Relaxed structures: Fm-3m Al(100) on P21/m TaS3(10-1)

19 cells of Al(100) on 3 of TaS3(10-1), with [01-5] along [010]; the film is strained by +1.2% and −1.3% in the plane and +0.2% along its normal. The learned potential PET-MAD placed the film on the substrate, for up to three pairs of terminations. DFT then relaxed up to 6 Å on each side of the interface, with the rest of the substrate held and the rest of the film rigid, and the same atoms of each slab alone.

The interface (Al114S108Ta36), relaxed in r2SCAN+rVV10:
258
Lattice="-10.0432 0 0 -3.3477 -14.9459 0 0 0 43.2" pbc="T T F"
S -9.207 -5.228 7.283
S -5.859 -5.228 7.283
S -2.512 -5.228 7.283
S -10.883 -14.736 7.999
S -7.536 -14.736 7.999
S -4.188 -14.736 7.999
S -10.877 -11.921 8.028
S -7.53 -11.921 8.028
S -4.182 -11.921 8.028
S -7.534 -2.62 8.109
S -4.186 -2.62 8.109
S -0.838 -2.62 8.109
S -10.884 -9.833 8.298
S -7.536 -9.833 8.298
S -4.188 -9.833 8.298
S -9.208 -6.788 8.644
S -5.86 -6.788 8.644
S -2.512 -6.788 8.644
Ta -10.882 -4.973 9.148
Ta -7.534 -4.973 9.148
Ta -4.186 -4.973 9.148
Ta -9.208 -1.102 9.225
Ta -5.86 -1.102 9.225
Ta -2.513 -1.102 9.225
Ta -9.206 -11.06 9.715
Ta -5.859 -11.06 9.715
Ta -2.511 -11.06 9.715
S -12.553 -13.534 10.413
S -9.205 -13.534 10.413
S -5.857 -13.534 10.413
S -9.207 -3.703 10.465
S -5.859 -3.703 10.465
S -2.511 -3.703 10.465
S -9.207 -8.752 10.839
S -5.859 -8.752 10.839
S -2.512 -8.752 10.839
S -7.534 -1.058 11.109
S -4.186 -1.058 11.109
S -0.838 -1.058 11.109
S -10.88 -11.216 11.545
S -7.533 -11.216 11.545
S -4.185 -11.216 11.545
S -10.88 -6.124 11.472
S -7.533 -6.124 11.472
S -4.185 -6.124 11.472
Ta -10.88 -13.691 12.242
Ta -7.532 -13.691 12.242
Ta -4.185 -13.691 12.242
Ta -10.88 -8.725 12.717
Ta -7.532 -8.725 12.717
Ta -4.185 -8.725 12.717
Ta -9.206 -4.855 12.788
Ta -5.858 -4.855 12.788
Ta -2.511 -4.855 12.788
S -7.532 -3.034 13.266
S -4.185 -3.034 13.266
S -0.837 -3.034 13.266
S -12.554 -14.909 13.657
S -9.206 -14.909 13.657
S -5.858 -14.909 13.657
S -9.206 -7.202 13.845
S -5.859 -7.202 13.845
S -2.511 -7.202 13.845
S -12.554 -12.822 13.915
S -9.206 -12.822 13.915
S -5.858 -12.822 13.915
S -9.206 -10.035 13.961
S -5.858 -10.035 13.961
S -2.511 -10.035 13.961
S -10.88 -4.583 14.639
S -7.532 -4.583 14.639
S -4.185 -4.583 14.639
S -9.206 -1.955 16.265
S -5.858 -1.955 16.265
S -2.511 -1.955 16.265
S -10.88 -11.449 16.944
S -7.532 -11.449 16.944
S -4.185 -11.449 16.944
S -10.88 -8.662 16.989
S -7.532 -8.662 16.989
S -4.185 -8.662 16.989
S -10.88 -14.282 17.06
S -7.532 -14.282 17.06
S -4.185 -14.282 17.06
S -10.88 -6.576 17.247
S -7.532 -6.576 17.247
S -4.185 -6.576 17.247
S -9.206 -3.504 17.638
S -5.859 -3.504 17.638
S -2.511 -3.504 17.638
Ta -7.532 -1.683 18.117
Ta -4.185 -1.683 18.117
Ta -0.837 -1.683 18.117
Ta -12.554 -12.76 18.187
Ta -9.206 -12.76 18.187
Ta -5.858 -12.76 18.187
Ta -9.206 -7.793 18.662
Ta -5.859 -7.793 18.662
Ta -2.511 -7.793 18.662
S -9.2 -10.27 19.337
S -5.852 -10.267 19.339
S -2.502 -10.265 19.337
S -9.213 -0.451 19.476
S -5.88 -0.46 19.473
S -2.524 -0.447 19.468
S -9.196 -5.482 19.775
S -5.803 -5.501 19.793
S -2.482 -5.475 19.8
S -10.878 -12.751 20.042
S -7.531 -12.748 20.034
S -4.179 -12.729 20.02
S -7.524 -7.965 20.51
S -4.163 -7.963 20.522
S -10.867 -7.949 20.523
S -7.565 -2.874 20.45
S -4.239 -2.864 20.466
S -0.891 -2.836 20.526
Ta -10.871 -10.477 21.156
Ta -7.526 -10.481 21.158
Ta -4.172 -10.473 21.158
Ta -7.498 -5.507 21.574
Ta -10.848 -5.405 21.638
Ta -4.085 -5.493 21.659
Ta -9.143 -1.58 21.845
Ta -2.7 -1.569 21.844
Ta -5.95 -1.601 21.886
S -4.271 -14.822 22.227
S -7.705 -14.837 22.271
S -10.94 -14.855 22.391
S -12.55 -11.727 22.577
S -9.194 -11.726 22.594
S -5.854 -11.746 22.556
S -5.828 -4.009 22.716
S -9.097 -3.945 22.73
S -2.516 -3.892 22.822
S -9.195 -9.665 22.855
S -5.852 -9.684 22.873
S -2.49 -9.667 22.871
S -5.774 -6.854 22.965
S -9.121 -6.751 23.011
S -2.38 -6.74 23.054
S -9.67 -1.677 24.411
S -2.849 -1.238 24.405
Al -4.324 -14.663 24.535
S -6.163 -1.824 24.54
Al -6.259 -4.114 25.144
Al -8.385 -5.797 25.179
Al -5.636 -6.906 25.467
Al -1.579 -6.266 25.579
Al -12.796 -12.723 25.786
Al -10.039 -3.799 25.821
Al -10.26 -13.768 25.878
Al -8.591 -11.634 25.865
Al -11.124 -10.361 25.918
Al -7.056 -9.337 25.861
Al -3.317 -8.566 25.894
Al -9.547 -8.128 25.872
Al -8.028 -1.341 25.928
Al -4.65 -0.607 25.886
Al -6.301 -13.201 25.952
Al -4.774 -10.894 25.957
Al -3.83 -4.78 25.96
Al -2.293 -2.49 26.179
Al -7.433 -7.37 27.732
Al -8.033 -3.468 27.714
Al -9.711 -5.881 27.763
Al -5.85 -5.072 27.821
Al -12.197 -14.463 27.868
Al -8.297 -13.643 27.89
Al -6.736 -11.318 27.948
Al -9.027 -9.776 27.937
Al -5.176 -8.966 27.909
Al -11.364 -8.207 27.879
Al -3.6 -6.675 27.869
Al -1.921 -4.426 27.942
Al -4.303 -2.708 27.891
Al -10.329 -1.875 27.886
Al -2.609 -0.307 27.881
Al -4.427 -12.9 27.961
Al -10.624 -12.114 27.971
Al -2.874 -10.545 27.956
Al -6.469 -1.052 28.02
Al -4.079 -14.88 29.922
Al -10.248 -14.087 29.94
Al -6.368 -13.286 29.935
Al -12.54 -12.521 29.946
Al -8.661 -11.746 29.947
Al -4.797 -10.941 29.926
Al -10.949 -10.134 29.944
Al -7.08 -9.357 29.925
Al -3.218 -8.612 29.939
Al -9.347 -7.79 29.874
Al -5.506 -7.006 29.88
Al -1.607 -6.274 29.922
Al -7.784 -5.443 29.854
Al -3.902 -4.681 29.919
Al -10.028 -3.882 29.872
Al -6.19 -3.113 29.916
Al -2.296 -2.33 29.876
Al -8.468 -1.522 29.91
Al -4.56 -0.702 29.927
Al -12.18 -14.49 31.916
Al -8.303 -13.704 31.916
Al -4.427 -12.917 31.916
Al -10.594 -12.13 31.916
Al -6.717 -11.344 31.916
Al -2.841 -10.557 31.916
Al -9.008 -9.77 31.916
Al -5.132 -8.984 31.916
Al -11.299 -8.197 31.916
Al -7.422 -7.411 31.916
Al -3.546 -6.624 31.916
Al -9.713 -5.837 31.916
Al -5.837 -5.051 31.916
Al -1.96 -4.264 31.916
Al -8.127 -3.477 31.916
Al -4.251 -2.691 31.916
Al -10.418 -1.904 31.916
Al -6.541 -1.117 31.916
Al -2.665 -0.331 31.916
Al -4.073 -14.882 33.93
Al -10.24 -14.096 33.93
Al -6.364 -13.309 33.93
Al -12.531 -12.522 33.93
Al -8.654 -11.736 33.93
Al -4.778 -10.949 33.93
Al -10.945 -10.162 33.93
Al -7.069 -9.376 33.93
Al -3.192 -8.589 33.93
Al -9.359 -7.803 33.93
Al -5.483 -7.016 33.93
Al -1.607 -6.229 33.93
Al -7.773 -5.443 33.93
Al -3.897 -4.656 33.93
Al -10.064 -3.869 33.93
Al -6.188 -3.083 33.93
Al -2.311 -2.296 33.93
Al -8.478 -1.51 33.93
Al -4.602 -0.723 33.93
Al -12.178 -14.49 35.961
Al -8.301 -13.704 35.961
Al -4.425 -12.917 35.961
Al -10.592 -12.13 35.961
Al -6.716 -11.344 35.961
Al -2.839 -10.557 35.961
Al -9.006 -9.771 35.961
Al -5.13 -8.984 35.961
Al -11.297 -8.197 35.961
Al -7.42 -7.411 35.961
Al -3.544 -6.624 35.961
Al -9.711 -5.837 35.961
Al -5.835 -5.051 35.961
Al -1.958 -4.264 35.961
Al -8.125 -3.478 35.961
Al -4.249 -2.691 35.961
Al -10.416 -1.904 35.961
Al -6.54 -1.118 35.961
Al -2.663 -0.331 35.961

The strained slab of Fm-3m Al(100) alone (Al114), relaxed in r2SCAN+rVV10:
114
Lattice="-10.0432 0 0 -3.3477 -14.9459 0 0 0 24" pbc="T T F"
Al -4.053 -14.888 6.972
Al -10.22 -14.101 6.972
Al -6.344 -13.314 6.972
Al -12.511 -12.528 6.972
Al -8.635 -11.741 6.972
Al -4.758 -10.955 6.972
Al -10.925 -10.168 6.972
Al -7.049 -9.381 6.972
Al -3.172 -8.595 6.972
Al -9.339 -7.808 6.972
Al -5.463 -7.021 6.972
Al -1.587 -6.235 6.972
Al -7.754 -5.448 6.972
Al -3.877 -4.662 6.972
Al -10.044 -3.875 6.972
Al -6.168 -3.088 6.972
Al -2.292 -2.302 6.972
Al -8.458 -1.515 6.972
Al -4.582 -0.728 6.972
Al -12.159 -14.495 8.991
Al -8.282 -13.708 8.991
Al -4.406 -12.921 8.991
Al -10.573 -12.135 8.991
Al -6.697 -11.348 8.991
Al -2.82 -10.562 8.991
Al -8.987 -9.775 8.991
Al -5.111 -8.988 8.991
Al -11.278 -8.202 8.991
Al -7.401 -7.415 8.991
Al -3.525 -6.628 8.991
Al -9.692 -5.842 8.991
Al -5.816 -5.055 8.991
Al -1.939 -4.269 8.991
Al -8.106 -3.482 8.991
Al -4.23 -2.695 8.991
Al -10.397 -1.909 8.991
Al -6.521 -1.122 8.991
Al -2.644 -0.335 8.991
Al -4.054 -14.888 11.02
Al -10.221 -14.101 11.02
Al -6.345 -13.315 11.02
Al -12.512 -12.528 11.02
Al -8.635 -11.742 11.02
Al -4.759 -10.955 11.02
Al -10.926 -10.168 11.02
Al -7.05 -9.382 11.02
Al -3.173 -8.595 11.02
Al -9.34 -7.809 11.02
Al -5.464 -7.022 11.02
Al -1.588 -6.235 11.02
Al -7.754 -5.449 11.02
Al -3.878 -4.662 11.02
Al -10.045 -3.875 11.02
Al -6.169 -3.089 11.02
Al -2.292 -2.302 11.02
Al -8.459 -1.516 11.02
Al -4.583 -0.729 11.02
Al -12.16 -14.495 13.01
Al -8.284 -13.709 13.01
Al -4.408 -12.922 13.01
Al -10.575 -12.135 13.01
Al -6.698 -11.349 13.01
Al -2.822 -10.562 13.01
Al -8.989 -9.775 13.01
Al -5.112 -8.989 13.01
Al -11.279 -8.202 13.01
Al -7.403 -7.416 13.01
Al -3.527 -6.629 13.01
Al -9.694 -5.842 13.01
Al -5.817 -5.056 13.01
Al -1.941 -4.269 13.01
Al -8.108 -3.483 13.01
Al -4.231 -2.696 13.01
Al -10.398 -1.909 13.01
Al -6.522 -1.123 13.01
Al -2.646 -0.336 13.01
Al -4.054 -14.887 15.024
Al -10.221 -14.101 15.024
Al -6.345 -13.314 15.024
Al -12.511 -12.527 15.024
Al -8.635 -11.741 15.024
Al -4.759 -10.954 15.024
Al -10.926 -10.167 15.024
Al -7.049 -9.381 15.024
Al -3.173 -8.594 15.024
Al -9.34 -7.808 15.024
Al -5.464 -7.021 15.024
Al -1.587 -6.234 15.024
Al -7.754 -5.448 15.024
Al -3.878 -4.661 15.024
Al -10.045 -3.874 15.024
Al -6.168 -3.088 15.024
Al -2.292 -2.301 15.024
Al -8.459 -1.515 15.024
Al -4.583 -0.728 15.024
Al -12.158 -14.495 17.055
Al -8.282 -13.709 17.055
Al -4.406 -12.922 17.055
Al -10.573 -12.136 17.055
Al -6.696 -11.349 17.055
Al -2.82 -10.562 17.055
Al -8.987 -9.776 17.055
Al -5.111 -8.989 17.055
Al -11.278 -8.202 17.055
Al -7.401 -7.416 17.055
Al -3.525 -6.629 17.055
Al -9.692 -5.843 17.055
Al -5.815 -5.056 17.055
Al -1.939 -4.269 17.055
Al -8.106 -3.483 17.055
Al -4.23 -2.696 17.055
Al -10.397 -1.909 17.055
Al -6.52 -1.123 17.055
Al -2.644 -0.336 17.055
